Relaxed surfaces of ReZr7N8 (Fm-3m)

Miller indices refer to the conventional cell with roughly a = 9.0 Å. A slab's termination, or an adsorbate's site, needn't be the most stable one. Unless it was free, the lattice is the bulk crystal's, which may come from another functional.

A (100) slab (24 N, 3 Re and 21 Zr atoms), relaxed in PBEsol with the first 16 atoms held:
48
Lattice="6.3812 0 0 0 6.3812 0 0 0 26.2832" pbc="T T F"
N 0 0 12.012
N 3.191 0 12.015
Zr 1.595 1.595 12.015
Zr 4.786 1.595 12.015
N 0 3.191 12.015
N 3.191 3.191 12.018
Zr 1.595 4.786 12.015
Zr 4.786 4.786 12.015
Re 0 0 14.271
Zr 3.191 0 14.271
N 1.597 1.597 14.271
N 4.784 1.597 14.271
Zr 0 3.191 14.271
Zr 3.191 3.191 14.271
N 1.597 4.784 14.271
N 4.784 4.784 14.271
N 3.191 0 7.42
N 0 3.191 7.42
N 3.191 3.191 7.414
N 0 0 7.467
Zr 1.6 1.6 7.614
Zr 4.781 1.6 7.614
Zr 1.6 4.781 7.614
Zr 4.781 4.781 7.614
N 1.609 1.609 9.748
N 4.772 1.609 9.748
Re 3.191 3.191 9.708
N 1.609 4.772 9.748
N 4.772 4.772 9.748
Zr 0 0 9.777
Zr 3.191 0 9.769
Zr 0 3.191 9.769
N 3.191 3.191 16.426
Zr 1.604 1.604 16.539
Zr 4.777 1.604 16.539
Zr 1.604 4.777 16.539
Zr 4.777 4.777 16.539
N 0 0 16.551
N 3.191 0 16.574
N 0 3.191 16.574
Re 3.191 3.191 18.507
Zr 0 0 18.718
Zr 3.191 0 18.718
Zr 0 3.191 18.718
N 1.594 1.594 18.862
N 4.787 1.594 18.862
N 1.594 4.787 18.862
N 4.787 4.787 18.862

A (311) slab (32 N, 4 Re and 28 Zr atoms), relaxed in PBEsol with the first 20 atoms held:
64
Lattice="6.3812 0 0 -3.1906 10.5821 0 0 0 25.883" pbc="T T F"
N 0 4.809 11.583
N 3.191 4.81 11.581
N -1.597 10.099 11.58
N 1.597 10.099 11.58
Zr 0 0.962 12.261
Re 3.191 0.962 12.261
Zr -1.595 6.253 12.261
Zr 1.595 6.253 12.261
N 1.593 2.407 12.942
N 4.788 2.407 12.942
N 0 7.696 12.941
N 3.191 7.697 12.939
Zr 0 3.848 13.621
Zr 3.191 3.848 13.621
Zr -1.595 9.139 13.621
Zr 1.595 9.139 13.621
N 0 0 14.302
N -1.593 5.289 14.301
N 1.593 5.289 14.301
N 0 10.581 14.304
N 1.594 1.711 7.735
N 4.787 1.711 7.735
Zr 3.191 2.885 8.227
Zr 0 2.957 8.238
Zr -1.571 8.139 8.299
Zr 1.571 8.139 8.299
N 0 9.539 8.811
N 3.191 9.52 8.843
N 1.586 4.425 8.873
N 4.795 4.425 8.873
Zr 1.602 0.47 9.387
Zr 4.779 0.47 9.387
Zr 3.191 5.709 9.551
Re 0 5.835 9.667
N 3.191 1.94 10.182
N 0 1.955 10.158
N -1.612 7.242 10.209
N 1.612 7.242 10.209
Zr 1.582 3.392 10.921
Zr 4.8 3.392 10.921
Zr 0 8.639 10.938
Zr 3.191 8.657 10.896
Zr 0 6.758 14.925
Zr 1.594 1.458 14.955
Zr 4.787 1.458 14.955
Re 3.191 6.672 15.016
N 0 2.99 15.571
N 3.191 2.908 15.686
N -1.63 8.178 15.699
N 1.63 8.178 15.699
Zr 1.597 4.419 16.315
Zr 4.784 4.419 16.315
Zr 3.191 9.709 16.5
Zr 0 9.696 16.552
N 0 5.78 16.95
N 1.653 0.551 17.1
N 4.729 0.551 17.1
Re 0 1.833 17.16
N 3.191 5.668 17.16
Zr 3.191 1.948 17.602
Zr -1.623 7.262 17.621
Zr 1.623 7.262 17.621
N 0 8.427 18.146
N 3.191 8.465 18.147

A (210) slab (48 N, 6 Re and 42 Zr atoms), relaxed in PBEsol with the first 32 atoms held:
96
Lattice="9.0244 0 0 -4.5122 10.0896 0 0 0 26.1022" pbc="T T F"
N 0 1.01 11.536
Zr 2.256 1.009 11.538
N 4.512 1.008 11.541
Zr 6.768 1.009 11.538
N -2.259 6.054 11.538
Re 0 6.054 11.538
N 2.259 6.054 11.538
Zr 4.512 6.054 11.538
Zr 0 3.027 12.547
N 2.256 3.027 12.547
Zr 4.512 3.027 12.547
N 6.768 3.027 12.547
Zr -2.256 8.072 12.547
N 0 8.074 12.548
Zr 2.256 8.072 12.547
N 4.512 8.069 12.546
Re 0 0 13.556
N 2.259 0 13.556
Zr 4.512 0 13.556
N 6.766 0 13.556
Zr -2.256 5.045 13.556
N 0 5.044 13.559
Zr 2.256 5.045 13.556
N 4.512 5.046 13.554
N 0 2.02 14.566
Zr 2.256 2.018 14.565
N 4.512 2.016 14.564
Zr 6.768 2.018 14.565
N -2.256 7.063 14.565
Zr 0 7.063 14.565
N 2.256 7.063 14.565
Zr 4.512 7.063 14.565
N 4.512 2.971 7.51
N 0 3.104 7.561
N -2.283 8.133 7.605
N 2.283 8.133 7.605
Zr 2.331 3.053 7.665
Zr 6.693 3.053 7.665
Zr 0 8.215 7.667
Re 4.512 8.15 8.005
N 4.512 0.03 8.366
N 0 0.05 8.352
N 2.248 4.945 8.482
N 6.776 4.945 8.482
Zr 0 4.924 8.641
Zr 4.512 4.928 8.593
Zr -2.286 10.01 8.567
Zr 2.286 10.01 8.567
Zr 0 1.861 9.361
Zr -2.301 6.946 9.41
Zr 2.301 6.946 9.41
Re 4.512 1.831 9.463
N 2.282 2.037 9.515
N 6.743 2.037 9.515
N 0 7.069 9.452
N 4.512 6.954 9.605
N 0 4.005 10.541
N 4.512 3.973 10.504
N -2.251 9.058 10.503
N 2.251 9.058 10.503
Zr 2.246 4.018 10.589
Zr 6.779 4.018 10.589
Zr 0 9.124 10.553
Zr 4.512 9.077 10.556
Zr -2.249 9.098 15.537
Zr 2.249 9.098 15.537
N 0 9.185 15.483
Zr 0 4.048 15.562
Re 4.512 4.047 15.556
N 2.27 4.054 15.601
N 6.755 4.054 15.601
N 4.512 9.124 15.61
Zr 4.512 1.031 16.628
N 0 6.041 16.612
N 4.512 6.025 16.588
N 2.275 0.972 16.654
N 6.75 0.972 16.654
Zr 0 1.088 16.733
Zr -2.229 6.125 16.662
Zr 2.229 6.125 16.662
Re 0 8.073 17.336
Zr 2.242 3.09 17.503
Zr 6.782 3.09 17.503
Zr 4.512 8.147 17.499
N 4.512 3.038 17.562
N 0 3.13 17.637
N -2.243 8.093 17.579
N 2.243 8.093 17.579
Zr 4.512 4.924 18.397
Zr 0 5.03 18.507
Zr -2.138 9.917 18.479
Zr 2.138 9.917 18.479
N 2.297 4.959 18.589
N 6.728 4.959 18.589
N 4.512 9.911 18.583
N 0 9.974 18.584
